Relaxed point defects in LiK3Nb4O12 (P4mm)

Each is one defect in a periodic cell, named by the atoms that it adds and removes. Nearby atoms may have rearranged, and its site needn't be the most stable one. Unless it was free, the lattice is the bulk crystal's, which may come from another functional.

One O vacancy (K12Li4Nb16O47, charge +2), loosely relaxed in r2SCAN:
79
Lattice="-7.9298 -7.9298 0 7.9298 -7.9298 0 0 -7.9298 8.2221" pbc="T T T"
K -3.935 -11.864 0.114
K -0.025 -11.884 0.136
K 3.968 -11.885 0.12
K -3.953 -7.953 0.132
K 3.991 -7.955 0.125
K -0.036 -3.933 0.13
O -2.004 -13.858 0.222
O -5.91 -9.948 0.224
O -1.977 -9.919 0.233
O 2.007 -9.914 0.218
O 5.938 -9.933 0.23
O -1.975 -5.94 0.216
O 2.026 -5.922 0.2
Nb -1.999 -13.875 2.067
O 3.908 -13.913 2.136
O 1.955 -11.959 2.148
Nb -5.967 -9.912 2.066
Nb -1.997 -9.908 2.086
Nb 1.952 -9.899 2.062
Nb 5.922 -9.916 2.084
Nb -1.994 -5.955 2.06
Nb 1.962 -5.943 2.116
O 1.931 -15.828 2.241
O 0.04 -13.951 2.243
O 0.011 -17.791 2.302
O -1.924 -15.86 2.316
O -3.973 -13.904 2.25
O -5.968 -11.911 2.264
O -1.939 -11.902 2.28
O 5.965 -11.911 2.278
O -3.962 -9.888 2.269
O 0.013 -9.865 2.328
O 3.958 -9.911 2.267
O -1.923 -7.924 2.343
O 1.933 -7.927 2.312
O 0.011 -6.008 2.287
Nb 1.968 -13.872 2.56
Li -0.039 -15.898 2.788
Li -0.015 -7.941 2.892
K -0.039 -19.792 4.21
K -3.936 -15.89 4.204
K -3.943 -11.869 4.203
O 2.008 -17.873 4.341
O -1.977 -17.847 4.337
K 3.996 -15.895 4.266
O -5.938 -13.877 4.251
O -2.006 -13.87 4.341
O 5.946 -13.87 4.339
K -0.04 -11.858 4.273
K 3.997 -11.856 4.261
O -1.98 -9.921 4.347
O 2.007 -9.927 4.342
O 2.031 -13.833 4.386
Nb -5.982 -13.891 6.071
Nb 1.955 -17.853 6.192
Nb -1.997 -17.835 6.194
Nb -2.012 -13.879 6.192
Nb 5.94 -13.877 6.194
Nb -2.001 -9.906 6.202
Nb 1.956 -9.896 6.195
O -1.935 -19.827 6.38
O -3.96 -17.809 6.37
O 0.015 -17.793 6.428
O 3.965 -17.829 6.376
O -1.916 -15.853 6.448
O 1.939 -15.856 6.434
O -4.014 -13.907 6.431
O 0.017 -13.934 6.411
Nb 1.961 -13.873 6.45
O 3.971 -13.901 6.371
O -1.95 -11.905 6.387
O 1.968 -11.894 6.388
O 0.014 -9.845 6.437
O 0.045 -21.87 6.527
O 1.966 -19.883 6.454
O 6.022 -15.856 6.453
O -5.994 -15.818 6.546
Li -0.019 -15.884 6.978
Li -0.021 -7.943 7.061

One Nb vacancy (K12Li4Nb15O48, charge -5), loosely relaxed in r2SCAN:
79
Lattice="-7.9298 -7.9298 0 7.9298 -7.9298 0 0 -7.9298 8.2221" pbc="T T T"
O -2.002 -13.867 0.185
K 0.127 -12.04 0.243
K 3.872 -11.985 0.23
K -3.986 -11.919 0.18
O -5.918 -9.937 0.179
O -1.972 -9.916 0.206
O 2.021 -9.943 0.175
O 5.951 -9.917 0.216
K 3.94 -7.907 0.182
K -4.11 -7.805 0.243
O -2.003 -5.931 0.175
K 0.02 -3.993 0.187
O 2.028 -5.904 0.3
Nb -1.89 -13.888 2.08
Nb 1.977 -9.961 2.07
Nb -1.984 -9.909 2.074
Nb 5.954 -9.9 2.089
Nb -5.964 -9.826 2.075
Nb -2.03 -5.947 2.071
Nb 1.998 -5.933 2.246
O -0.003 -17.778 2.329
O 1.99 -15.95 2.284
O -3.95 -13.913 2.309
O -0.082 -13.867 2.281
O 4.107 -13.877 2.286
O -5.976 -11.881 2.311
O -1.979 -11.868 2.271
O 6.019 -11.859 2.268
O 1.978 -11.751 2.294
O -3.933 -9.913 2.257
O -0.011 -9.827 2.322
O 4.003 -9.833 2.255
O -1.903 -7.945 2.342
O -1.904 -15.866 2.353
O 1.919 -7.918 2.385
O 0.012 -6.009 2.376
Li 0.237 -15.625 2.699
Li 0.027 -7.905 2.772
K 3.849 -15.747 4.131
K 0.109 -12.011 4.14
K 3.836 -12.023 4.122
K 0.014 -19.854 4.226
K -3.993 -15.842 4.228
K -3.984 -11.91 4.206
O 2.025 -17.801 4.348
O -5.887 -13.81 4.305
O -1.996 -9.941 4.339
O -2.025 -17.896 4.351
O -1.94 -13.846 4.352
O 5.909 -13.834 4.362
O 2.039 -9.955 4.361
O 1.955 -13.913 4.542
Nb -2.021 -17.858 6.212
Nb 1.949 -17.859 6.211
Nb -2.001 -13.884 6.215
Nb 5.916 -13.88 6.22
Nb -2.019 -9.924 6.194
Nb 1.956 -9.949 6.218
O 1.927 -19.784 6.296
Nb -5.977 -13.909 6.348
O -3.927 -13.924 6.285
Nb 1.943 -13.92 6.335
O -0.037 -21.896 6.359
O -1.942 -19.824 6.426
O -3.962 -17.823 6.41
O -0.017 -17.78 6.415
O 3.971 -17.812 6.381
O -6.027 -15.901 6.363
O -1.927 -15.879 6.435
O 6.003 -15.876 6.438
O 3.975 -13.917 6.425
O -1.951 -11.889 6.404
O 1.937 -11.891 6.435
O -0.014 -9.862 6.422
O -0.028 -13.959 6.527
O 1.899 -15.889 6.555
Li -0.016 -7.948 6.872
Li -0.031 -15.883 7.008
O -5.873 -13.802 8.159

One interstitial Nb atom (K12Li4Nb17O48, charge +5), loosely relaxed in r2SCAN:
81
Lattice="-7.9298 -7.9298 0 7.9298 -7.9298 0 0 -7.9298 8.2221" pbc="T T T"
K 0.004 -12.003 0.108
K -3.959 -11.902 0.087
K 3.966 -11.883 0.087
K -4.077 -7.913 0.053
K 4.072 -7.913 0.052
K 0.003 -3.86 0.103
O -1.912 -9.864 0.155
O 1.959 -9.863 0.165
O -1.944 -5.966 0.169
O 1.99 -5.965 0.174
O -1.418 -14.473 0.493
O 1.441 -14.48 0.488
O -6.493 -9.319 0.489
O 6.524 -9.317 0.498
Nb 0.024 -15.838 1.185
Nb -1.965 -9.875 2.008
Nb 1.953 -9.869 2.013
Nb -1.983 -5.989 2.01
Nb 1.956 -5.987 2.017
O -5.906 -11.868 2.123
O -2.027 -11.888 2.115
O 2.049 -11.887 2.12
O 5.921 -11.871 2.119
O -4.004 -9.762 2.099
O 4.018 -9.758 2.103
O -4.007 -6.066 2.113
O 4.023 -6.068 2.116
Nb -1.99 -13.82 2.294
Nb 1.969 -13.807 2.311
Nb -5.938 -9.967 2.273
Nb 5.922 -9.966 2.268
O 0.007 -9.871 2.291
O -1.891 -7.924 2.323
O 1.902 -7.92 2.34
O 0.007 -5.97 2.278
O 0.013 -13.71 2.477
O 0.009 -17.895 2.561
O -1.429 -15.837 2.676
O 1.446 -15.84 2.68
Li 0 -7.92 2.884
Li -0.157 -16.492 4.103
K -0.005 -19.881 4.241
K -3.954 -15.852 4.22
K 3.946 -15.849 4.221
O -5.842 -13.773 4.231
O 5.859 -13.778 4.224
K -3.962 -11.892 4.204
K 3.984 -11.875 4.211
O -2.078 -9.996 4.214
O 2.091 -10.001 4.224
O -2.031 -17.862 4.332
O 2.11 -17.895 4.335
O -2.066 -13.782 4.339
O 2.115 -13.771 4.342
K -0.007 -11.85 4.265
Nb 5.923 -13.881 6.049
Nb -2.004 -9.914 6.04
Nb 1.963 -9.92 6.047
Nb -5.958 -13.878 6.054
Nb 1.982 -17.859 6.241
O 0.024 -17.702 6.243
O -5.973 -15.848 6.22
O -7.917 -13.921 6.225
Nb -2.012 -13.866 6.239
Nb 1.964 -13.876 6.245
O 0.009 -9.832 6.212
O -1.912 -7.919 6.21
Nb -2.024 -17.862 6.257
Li 0.011 -7.916 6.283
O -1.914 -19.825 6.432
O 1.961 -19.836 6.448
O -3.974 -17.807 6.417
O 4.012 -17.813 6.44
O -1.909 -15.835 6.364
O 1.974 -15.835 6.376
O -3.984 -13.868 6.428
O 0.023 -13.912 6.361
O 4.023 -13.859 6.441
O -1.931 -11.849 6.442
O 1.979 -11.838 6.456
Li 0.003 -15.837 7.081

O in place of one K atom (K11Li4Nb16O49, charge +1), loosely relaxed in r2SCAN:
80
Lattice="-7.9298 -7.9298 0 7.9298 -7.9298 0 0 -7.9298 8.2221" pbc="T T T"
K -3.955 -11.859 0.115
K -0.029 -11.897 0.125
K 4.023 -11.909 0.108
K 4.007 -7.917 0.124
K 0.006 -3.944 0.136
O -1.967 -13.868 0.22
O 1.997 -13.753 0.213
O 2.049 -9.962 0.168
O -1.98 -9.921 0.171
O 5.98 -9.91 0.213
O -5.794 -9.657 0.199
O -1.928 -5.931 0.194
O 2.03 -5.933 0.212
Nb 1.996 -13.887 2.048
Nb -2.004 -9.865 2.01
Nb -1.998 -5.979 2.03
Nb -1.983 -13.857 2.076
Nb 1.967 -9.927 2.062
Nb 5.95 -9.912 2.072
Nb 1.966 -5.965 2.059
O -1.947 -11.868 2.243
O 6.002 -11.899 2.245
O -5.943 -11.842 2.19
O 0.025 -9.854 2.246
O 3.976 -9.885 2.24
O 0.041 -17.781 2.272
O -1.904 -15.851 2.319
O -3.955 -13.882 2.268
O 0.026 -13.917 2.302
O 3.986 -13.884 2.262
O 1.983 -11.882 2.299
O -3.947 -9.87 2.29
O 1.952 -7.935 2.297
O 0.032 -5.984 2.312
O 1.906 -15.84 2.436
Nb -5.935 -9.877 2.389
O -1.856 -7.924 2.355
Li -0.033 -15.809 2.916
Li 0.025 -7.923 2.922
K -0.016 -19.848 4.223
K -3.93 -15.847 4.198
K 4.027 -15.827 4.233
K -3.923 -11.914 4.218
K -0.037 -11.92 4.183
K 4.018 -11.917 4.173
O -1.94 -17.854 4.321
O 2.033 -17.877 4.343
O -1.971 -13.863 4.344
O 5.977 -13.873 4.338
O 2.028 -13.836 4.344
O -1.948 -9.913 4.323
O 1.969 -9.876 4.283
O -5.919 -13.946 4.385
Nb 1.963 -10.021 6.112
O -3.974 -17.861 6.249
Nb -2.024 -17.822 6.181
Nb -2.003 -13.898 6.208
Nb 1.969 -13.91 6.179
Nb 5.954 -13.879 6.187
Nb -5.943 -13.802 6.242
Nb -1.98 -9.91 6.167
O 1.961 -19.835 6.346
Nb 1.963 -17.813 6.309
O 3.976 -17.847 6.349
O 0.049 -21.976 6.439
O -1.894 -19.83 6.372
O 0.043 -17.791 6.415
O -1.864 -15.87 6.397
O 1.963 -15.867 6.442
O -3.952 -13.915 6.374
O 0.039 -13.938 6.427
O 3.98 -13.875 6.369
O -1.905 -11.891 6.375
O 1.952 -11.878 6.418
O 0.053 -9.79 6.412
O 5.989 -15.868 6.455
O -5.911 -15.924 6.848
Li -0.017 -15.847 7.038
Li -0.094 -7.949 7.227
O -5.197 -16.288 8.101

O in place of one K atom (K11Li4Nb16O49, charge -1), loosely relaxed in r2SCAN:
80
Lattice="-7.9298 -7.9298 0 7.9298 -7.9298 0 0 -7.9298 8.2221" pbc="T T T"
K -3.945 -11.876 0.109
K 0.015 -11.906 0.122
K 3.974 -11.92 0.105
K 3.976 -7.922 0.12
K -0.012 -3.983 0.123
O 1.955 -2.195 0.126
O -1.979 -13.858 0.236
O 2.019 -13.936 0.238
O -1.963 -9.924 0.193
O 2.028 -9.908 0.188
O 6.009 -9.921 0.232
O -1.961 -5.934 0.206
O 2.044 -5.925 0.233
O -6.247 -8.73 0.541
Nb -2.015 -9.875 2.033
Nb -2.001 -5.982 2.046
Nb -1.98 -13.868 2.092
Nb 1.996 -13.916 2.085
Nb 1.96 -9.899 2.056
Nb 5.949 -9.921 2.091
Nb 1.97 -5.885 2.094
O 1.973 -11.906 2.219
O 3.987 -9.893 2.227
Nb -5.97 -9.774 2.207
O -3.985 -9.841 2.232
O -1.901 -15.86 2.339
O -3.949 -13.913 2.281
O 0.003 -13.901 2.312
O 3.987 -13.899 2.296
O -5.95 -11.875 2.256
O -1.981 -11.867 2.262
O 5.989 -11.912 2.264
O 0.002 -9.863 2.277
O 1.939 -7.939 2.333
O 0.015 -6.01 2.303
O 0.014 -17.817 2.394
O -1.876 -7.931 2.373
O 1.852 -15.768 2.776
Li 0.031 -7.926 2.883
Li -0.054 -15.799 3.058
K 0.001 -19.843 4.238
K -3.96 -15.857 4.204
K -3.947 -11.899 4.218
K -0.014 -11.901 4.199
K 4.003 -11.909 4.196
O -1.978 -17.858 4.337
O 2.057 -17.904 4.323
K 4.011 -15.838 4.276
O -1.957 -13.869 4.345
O -5.913 -13.832 4.345
O 2.031 -9.994 4.256
O -1.987 -9.917 4.325
O 5.989 -13.877 4.351
O 2.038 -13.735 4.375
Nb 1.978 -9.934 6.103
Nb 1.97 -17.874 6.21
Nb -2.017 -17.828 6.202
Nb -5.944 -13.939 6.208
Nb -2.004 -13.899 6.215
Nb 1.975 -13.879 6.207
Nb 5.966 -13.887 6.206
Nb -1.975 -9.91 6.181
O -3.946 -17.842 6.316
O -5.949 -15.881 6.285
O -1.9 -19.825 6.388
O 1.992 -19.826 6.408
O 0.037 -17.781 6.403
O 4 -17.814 6.383
O -1.858 -15.862 6.404
O 1.968 -15.859 6.401
O -3.935 -13.866 6.355
O 0.033 -13.932 6.444
O 4.01 -13.903 6.384
O -1.908 -11.89 6.38
O 2 -11.879 6.413
O 0.04 -9.848 6.378
O 0.044 -21.878 6.484
O 6.057 -15.864 6.48
Li 0.038 -15.864 6.96
Li 0.079 -7.971 7.216

O in place of one K atom (K11Li4Nb16O49, charge -3), loosely relaxed in r2SCAN:
80
Lattice="-7.9298 -7.9298 0 7.9298 -7.9298 0 0 -7.9298 8.2221" pbc="T T T"
K -3.984 -11.864 0.123
K 0.04 -11.886 0.123
K 3.955 -11.925 0.115
K 3.958 -7.934 0.12
K 0.048 -3.969 0.128
O -1.979 -13.856 0.176
O 1.918 -13.722 0.151
O -1.968 -9.95 0.185
O 2.046 -9.919 0.191
O 5.957 -9.933 0.175
O 2.041 -5.963 0.191
O -1.96 -5.911 0.188
O 1.923 -2.116 0.152
O -5.106 -7.908 1.128
Nb 2.061 -14.204 1.988
Nb -1.921 -13.876 2.036
Nb -1.99 -9.89 2.034
Nb 6.022 -9.92 2.035
Nb -5.85 -9.524 1.979
Nb -1.998 -5.975 2.036
Nb 2.015 -9.983 2.066
Nb 2.005 -5.887 2.07
O 0.033 -17.781 2.207
O -3.923 -13.912 2.248
O 0.021 -13.916 2.212
O -5.948 -11.928 2.21
O 1.988 -11.897 2.209
O 4.011 -9.901 2.245
O -1.942 -15.861 2.307
O 3.994 -13.799 2.324
O -1.941 -11.893 2.254
O 6.024 -11.896 2.252
O -3.944 -9.983 2.321
O -0.007 -9.851 2.275
O 1.949 -7.952 2.315
O -1.927 -7.933 2.347
O -0.005 -6.039 2.286
Li 0.068 -7.94 2.762
O 1.527 -15.837 3.052
Li -0.26 -15.863 3.295
K -3.987 -15.864 4.178
K 4.012 -15.853 4.247
K -7.867 -11.88 4.157
K -3.962 -11.925 4.166
K 0.055 -11.91 4.161
K 3.981 -11.865 4.173
O 2.067 -17.944 4.315
O -1.902 -17.804 4.323
O -1.912 -13.914 4.326
O 2.07 -13.754 4.329
O 5.963 -13.849 4.312
O -1.972 -9.942 4.31
O -5.904 -13.868 4.359
O 2.026 -9.943 4.358
Nb 1.992 -17.855 6.15
Nb -1.983 -17.815 6.197
Nb -5.931 -13.895 6.244
Nb -1.985 -13.901 6.199
Nb 1.991 -13.857 6.161
Nb 5.961 -13.862 6.166
Nb -1.969 -9.926 6.164
Nb 1.998 -9.896 6.24
O -3.925 -17.836 6.32
O -3.927 -13.888 6.33
O 0.007 -21.876 6.387
O -1.913 -19.813 6.355
O 1.973 -19.825 6.354
O 0.035 -17.779 6.414
O 3.997 -17.826 6.356
O -6.014 -15.862 6.424
O -1.846 -15.859 6.431
O 1.964 -15.859 6.364
O 6.016 -15.861 6.406
O 0.033 -13.939 6.411
O 4 -13.896 6.36
O -1.917 -11.905 6.358
O 1.975 -11.892 6.386
O 0.006 -9.848 6.379
Li 0.001 -7.932 6.934
Li 0.073 -15.86 6.968

O in place of one K atom (K11Li4Nb16O49, charge +2, atomic moments summing to 0.9 μB), loosely relaxed in r2SCAN:
80
Lattice="-7.9298 -7.9298 0 7.9298 -7.9298 0 0 -7.9298 8.2221" pbc="T T T"
K -3.952 -11.88 0.111
K -0.033 -11.912 0.13
K 4.032 -11.918 0.107
K 4.013 -7.909 0.126
K 0.011 -3.94 0.145
O -1.959 -13.88 0.217
O 2.005 -13.784 0.211
O 2.068 -9.974 0.162
O -2.004 -9.918 0.166
O 5.975 -9.9 0.205
O -5.737 -9.613 0.153
O -1.919 -5.939 0.189
O 2.023 -5.937 0.201
Nb -2.017 -9.869 2.004
Nb -1.997 -5.984 2.024
Nb 1.97 -5.972 2.046
Nb -1.988 -13.864 2.074
Nb 1.998 -13.894 2.057
Nb 1.968 -9.932 2.079
Nb 5.945 -9.914 2.059
O 0.07 -17.763 2.23
O -1.941 -11.868 2.234
O 6.021 -11.894 2.235
O -5.93 -11.837 2.181
O 0.032 -9.856 2.213
O 3.983 -9.888 2.246
O -1.893 -15.855 2.314
O -3.951 -13.881 2.27
O 0.034 -13.921 2.299
O 3.996 -13.883 2.268
O 1.997 -11.881 2.286
O -3.956 -9.869 2.284
O 1.965 -7.94 2.282
O 0.042 -5.986 2.311
O 1.936 -15.847 2.412
O -1.846 -7.928 2.352
Nb -5.93 -9.904 2.509
Li -0.025 -15.808 2.884
Li 0.025 -7.92 2.929
K -0.034 -19.859 4.208
K -3.924 -15.84 4.191
K 4.043 -15.823 4.233
K -3.903 -11.923 4.214
K -0.049 -11.937 4.157
K 4.036 -11.926 4.158
O 1.938 -9.883 4.239
O -1.933 -17.853 4.322
O -1.968 -13.866 4.342
O 5.997 -13.879 4.34
O 2.025 -13.833 4.338
O -1.911 -9.908 4.329
O 2.012 -17.901 4.377
O -5.936 -13.959 4.387
Nb 1.949 -10.067 6.048
Nb -2.023 -17.818 6.18
Nb -2.011 -13.897 6.201
Nb 1.966 -13.924 6.172
Nb 5.944 -13.876 6.183
Nb -5.952 -13.756 6.234
Nb -1.987 -9.911 6.168
O 1.929 -19.818 6.332
O -4.001 -17.867 6.256
O 3.981 -17.871 6.333
O -1.868 -19.824 6.371
O 0.041 -17.761 6.44
Nb 1.965 -17.795 6.402
O -1.89 -15.869 6.402
O 1.999 -15.868 6.433
O 5.962 -15.865 6.445
O 0.042 -13.956 6.424
O -3.957 -13.883 6.373
O 3.982 -13.847 6.363
O -1.856 -11.884 6.373
O 1.927 -11.884 6.417
O 0.068 -22.026 6.473
O 0.095 -9.715 6.482
O -5.786 -15.946 6.832
Li -0.054 -15.826 7.097
Li -0.224 -7.922 7.287
O -5.435 -16.237 8.15

O in place of one K atom (K11Li4Nb16O49, charge -2, atomic moments summing to 0.8 μB), loosely relaxed in r2SCAN:
80
Lattice="-7.9298 -7.9298 0 7.9298 -7.9298 0 0 -7.9298 8.2221" pbc="T T T"
K -3.976 -11.851 0.109
K 0.037 -11.908 0.118
K 3.954 -11.938 0.108
K 3.961 -7.93 0.116
K 0.036 -3.952 0.118
O -1.969 -13.86 0.188
O 1.907 -13.872 0.166
O -6.024 -9.916 0.167
O -1.968 -9.944 0.194
O 2.047 -9.918 0.19
O 5.963 -9.93 0.187
O -1.968 -5.916 0.195
O 2.046 -5.945 0.192
O -4.913 -7.925 1.146
Nb 2.035 -14.126 2.014
Nb -1.934 -13.874 2.045
Nb -1.984 -9.887 2.039
Nb 5.998 -9.919 2.043
Nb -5.891 -9.653 2.013
Nb -1.986 -5.975 2.04
Nb 2.004 -9.977 2.057
Nb 2.001 -5.879 2.059
O -3.928 -13.899 2.248
O 0.021 -13.902 2.25
O -5.934 -11.873 2.178
O 1.997 -11.922 2.179
O 4.004 -9.898 2.247
O 0.023 -17.814 2.251
O -1.928 -15.861 2.313
O 3.983 -13.846 2.332
O -1.947 -11.887 2.252
O 5.99 -11.903 2.252
O -3.95 -9.942 2.331
O 0.005 -9.858 2.276
O 1.954 -7.937 2.29
O 0.007 -6.01 2.28
O -1.898 -7.931 2.359
Li 0.076 -7.931 2.776
O 1.577 -15.857 2.95
Li -0.233 -15.871 3.303
K 0.035 -19.811 4.17
K -3.981 -15.86 4.173
K -3.949 -11.909 4.176
K 0.035 -11.909 4.169
K 3.983 -11.879 4.177
O 2.048 -17.956 4.33
O -1.916 -17.807 4.328
K 4.013 -15.858 4.265
O -1.918 -13.91 4.328
O -5.904 -13.833 4.319
O 2.049 -13.761 4.332
O 5.963 -13.849 4.316
O 2.027 -9.96 4.32
O -1.968 -9.94 4.314
Nb 1.979 -17.858 6.168
Nb -1.995 -17.815 6.2
Nb -5.942 -13.891 6.189
Nb -1.995 -13.901 6.2
Nb 1.979 -13.86 6.17
Nb 5.952 -13.863 6.169
Nb -1.978 -9.924 6.167
Nb 1.988 -9.898 6.189
O -3.937 -17.833 6.323
O -6.009 -15.86 6.35
O -3.937 -13.888 6.323
O 0.014 -21.87 6.381
O -1.917 -19.813 6.364
O 1.978 -19.84 6.399
O 0.033 -17.782 6.422
O 3.995 -17.829 6.359
O -1.846 -15.859 6.426
O 1.964 -15.86 6.368
O 6.022 -15.86 6.412
O 0.033 -13.936 6.424
O 3.995 -13.892 6.36
O -1.917 -11.905 6.363
O 1.979 -11.88 6.403
O 0.014 -9.85 6.378
Li 0.006 -7.93 6.912
Li 0.062 -15.859 6.98

O in place of one Li atom (K12Li3Nb16O49, charge +1), loosely relaxed in r2SCAN:
80
Lattice="-7.9298 -7.9298 0 7.9298 -7.9298 0 0 -7.9298 8.2221" pbc="T T T"
K -3.983 -11.909 0.082
K 0.003 -11.903 0.078
K 3.927 -11.929 0.065
K -3.976 -7.918 0.076
K 3.931 -7.919 0.08
K 0.009 -3.999 0.08
O 2.014 -13.858 0.226
O -1.959 -9.896 0.221
O 1.984 -9.923 0.219
O -1.98 -5.96 0.221
O 2.016 -5.927 0.237
O -1.993 -13.92 0.251
O -5.981 -9.936 0.25
O 5.962 -9.914 0.254
Nb 1.905 -13.934 2.083
Nb -1.983 -13.778 2.099
Nb 5.816 -10.036 2.088
Nb -5.856 -9.894 2.096
Nb -1.95 -9.876 2.06
Nb 1.926 -9.935 2.065
Nb -2.023 -6.002 2.069
Nb 1.936 -5.973 2.086
O 0.008 -13.758 2.242
O -1.997 -11.873 2.24
O 6.084 -11.89 2.245
O -3.945 -9.916 2.235
O 3.97 -9.781 2.236
O 2.099 -15.85 2.257
O -3.929 -13.993 2.27
O 4.003 -13.827 2.257
O -6.05 -11.861 2.281
O 2.031 -11.857 2.27
O -0.007 -9.864 2.347
O 1.909 -7.93 2.345
O 0.004 -6.02 2.328
O -1.925 -7.939 2.359
O -0.049 -17.502 2.489
O -1.672 -15.905 2.516
Li 0.02 -7.906 3.011
O -0.356 -16.211 3.111
K 3.962 -15.845 4.241
K -3.987 -11.909 4.225
K 0.003 -11.891 4.241
K 3.924 -11.929 4.238
K 0.001 -19.84 4.259
O 2.039 -17.85 4.317
K -3.988 -15.854 4.256
O -5.925 -13.867 4.336
O 2 -13.869 4.316
O 5.953 -13.855 4.331
O -1.98 -13.824 4.315
O 5.854 -10.017 4.313
O -2.005 -9.94 4.318
O 2.016 -9.918 4.333
Nb -2.022 -17.856 6.165
Nb 1.946 -17.836 6.17
Nb -5.981 -13.886 6.193
Nb -1.999 -13.884 6.171
Nb 1.947 -13.889 6.172
Nb 5.928 -13.89 6.187
Nb -2.013 -9.917 6.172
Nb 1.941 -9.91 6.186
O 0.002 -21.874 6.438
O -1.955 -19.838 6.418
O 1.962 -19.824 6.372
O -3.972 -17.83 6.407
O -0.007 -17.799 6.381
O 3.967 -17.824 6.388
O -1.93 -15.873 6.391
O 1.928 -15.865 6.444
O 6.012 -15.87 6.439
O -3.957 -13.906 6.36
O 0.001 -13.944 6.428
O 3.964 -13.912 6.358
O -1.949 -11.897 6.398
O 1.96 -11.903 6.373
O -0.004 -9.858 6.421
O -6 -15.865 6.455
Li -0.016 -15.873 6.909
Li -0.009 -7.936 7.049

O in place of one Li atom (K12Li3Nb16O49, charge -1), loosely relaxed in r2SCAN:
80
Lattice="-7.9298 -7.9298 0 7.9298 -7.9298 0 0 -7.9298 8.2221" pbc="T T T"
K -3.964 -11.872 0.118
K 0.022 -11.856 0.127
K 3.957 -11.909 0.131
K -3.972 -7.924 0.132
K 3.948 -7.927 0.119
K 0.012 -4.005 0.107
O 2.009 -13.87 0.247
O -1.965 -13.809 0.244
O 5.913 -9.982 0.243
O -5.885 -9.938 0.23
O -1.971 -9.905 0.219
O 2.03 -9.931 0.219
O -1.978 -5.926 0.225
O 2.032 -5.939 0.216
Nb 1.908 -13.926 2.112
Nb -1.961 -13.758 2.103
Nb -6.007 -9.908 2.1
Nb 2.015 -9.934 2.086
Nb 6.006 -9.916 2.099
Nb -1.989 -9.842 2.08
Nb -2.007 -5.921 2.087
Nb 1.991 -5.94 2.082
O -0.901 -16.138 2.161
O 0.088 -2.374 2.235
O 1.948 -15.876 2.299
O -3.939 -13.88 2.285
O 3.98 -13.926 2.27
O 0.008 -13.708 2.297
O -5.812 -11.937 2.295
O -2.011 -11.855 2.303
O 2.004 -11.896 2.293
O 5.945 -11.913 2.312
O 3.965 -9.952 2.286
O -3.93 -9.859 2.276
O 0.008 -9.866 2.32
O 1.958 -7.939 2.346
O 5.581 -7.861 2.287
O 0.024 -5.987 2.315
O -1.883 -7.91 2.359
Li 0.048 -7.929 2.844
K 3.956 -15.861 4.222
K -3.961 -11.879 4.234
K 0.012 -11.853 4.242
K 3.959 -11.903 4.22
K 0.016 -19.875 4.257
O 2.023 -17.872 4.342
O -1.967 -17.838 4.321
K -4.021 -15.861 4.278
O -1.97 -13.857 4.335
O 2.028 -13.862 4.344
O -5.925 -13.88 4.372
O 5.962 -13.884 4.365
O -1.958 -9.893 4.367
O 1.997 -9.919 4.373
Nb -1.994 -17.838 6.182
Nb 1.962 -17.839 6.196
Nb -5.972 -13.883 6.223
Nb -1.993 -13.88 6.191
Nb 1.963 -13.881 6.201
Nb 5.939 -13.885 6.217
Nb -1.994 -9.905 6.219
Nb 1.954 -9.906 6.227
O -1.931 -19.817 6.382
O 1.977 -19.825 6.402
O -3.944 -17.814 6.369
O 0.015 -17.783 6.427
O 3.98 -17.811 6.372
O -1.907 -15.857 6.447
O 1.946 -15.862 6.446
O -3.947 -13.904 6.385
O 0.017 -13.942 6.434
O 3.983 -13.905 6.384
O -1.93 -11.895 6.379
O 1.974 -11.899 6.394
O 0.014 -21.866 6.468
O -5.987 -15.86 6.49
O 6.03 -15.856 6.518
O 0.012 -9.847 6.485
Li 0.007 -15.863 6.941
Li 0.005 -7.926 7.153

O in place of one Li atom (K12Li3Nb16O49, charge -3), loosely relaxed in r2SCAN:
80
Lattice="-7.9298 -7.9298 0 7.9298 -7.9298 0 0 -7.9298 8.2221" pbc="T T T"
K 3.927 -7.929 0.09
O -2.047 -13.784 0.2
K -3.92 -11.888 0.162
K 0.004 -11.883 0.174
K 4.01 -11.9 0.161
O 5.883 -10.004 0.199
O -1.964 -9.938 0.198
O 2.031 -9.922 0.216
K -3.898 -7.929 0.183
O -1.965 -5.92 0.199
O 2.031 -5.937 0.218
K 0.005 -3.975 0.175
O 2.02 -13.872 0.255
O -5.912 -9.917 0.255
O -0.808 -15.858 1.257
Nb -1.801 -14.216 2.021
Nb 6.129 -9.573 2.021
Nb 1.986 -13.906 2.132
Nb -1.928 -9.979 2.079
Nb -5.948 -9.882 2.132
Nb 2.088 -9.923 2.094
Nb -1.926 -5.88 2.08
Nb 2.088 -5.936 2.095
O -3.95 -13.772 2.229
O 3.982 -10.016 2.227
O 2.012 -15.86 2.343
O 3.974 -13.886 2.291
O -5.947 -11.901 2.305
O -1.927 -11.887 2.252
O 1.984 -11.888 2.304
O 6.001 -11.902 2.251
O -3.956 -9.905 2.288
O 0.033 -9.837 2.313
O -1.929 -7.931 2.299
O 0.03 -6.023 2.316
O 0.049 -17.991 2.371
O 0.05 -13.728 2.371
O 1.991 -7.93 2.357
O 5.205 -7.929 2.519
Li 0.007 -7.93 2.723
K -0.007 -19.845 4.217
K 4.017 -15.859 4.202
K -3.908 -11.916 4.184
K -0.006 -11.872 4.218
K 4.022 -11.871 4.184
O -1.957 -17.797 4.325
O -1.954 -13.92 4.325
O 2.045 -17.881 4.361
K -4.128 -15.858 4.446
O -5.936 -13.858 4.401
O 5.98 -13.89 4.373
O 2.044 -13.836 4.362
O -1.949 -9.898 4.371
O 1.996 -9.931 4.401
Nb 1.962 -17.85 6.216
Nb -2.002 -17.834 6.181
Nb -2.002 -13.882 6.181
Nb 1.963 -13.867 6.218
Nb 5.939 -13.886 6.229
Nb -1.99 -9.9 6.227
O -1.922 -19.817 6.344
Nb -6.001 -13.887 6.261
O -1.922 -11.901 6.344
Nb 1.929 -9.901 6.26
O 1.981 -19.822 6.434
O -3.948 -17.831 6.391
O 0.021 -17.781 6.426
O 3.982 -17.812 6.367
O 1.943 -15.859 6.448
O -3.948 -13.887 6.389
O 0.021 -13.938 6.43
O 3.982 -13.908 6.367
O 1.98 -11.897 6.435
O 0.011 -21.843 6.511
O -5.951 -15.859 6.515
O -1.903 -15.859 6.463
O 6.024 -15.859 6.506
O 0.011 -9.876 6.508
Li 0.006 -15.86 6.945
Li -0.152 -7.931 7.695
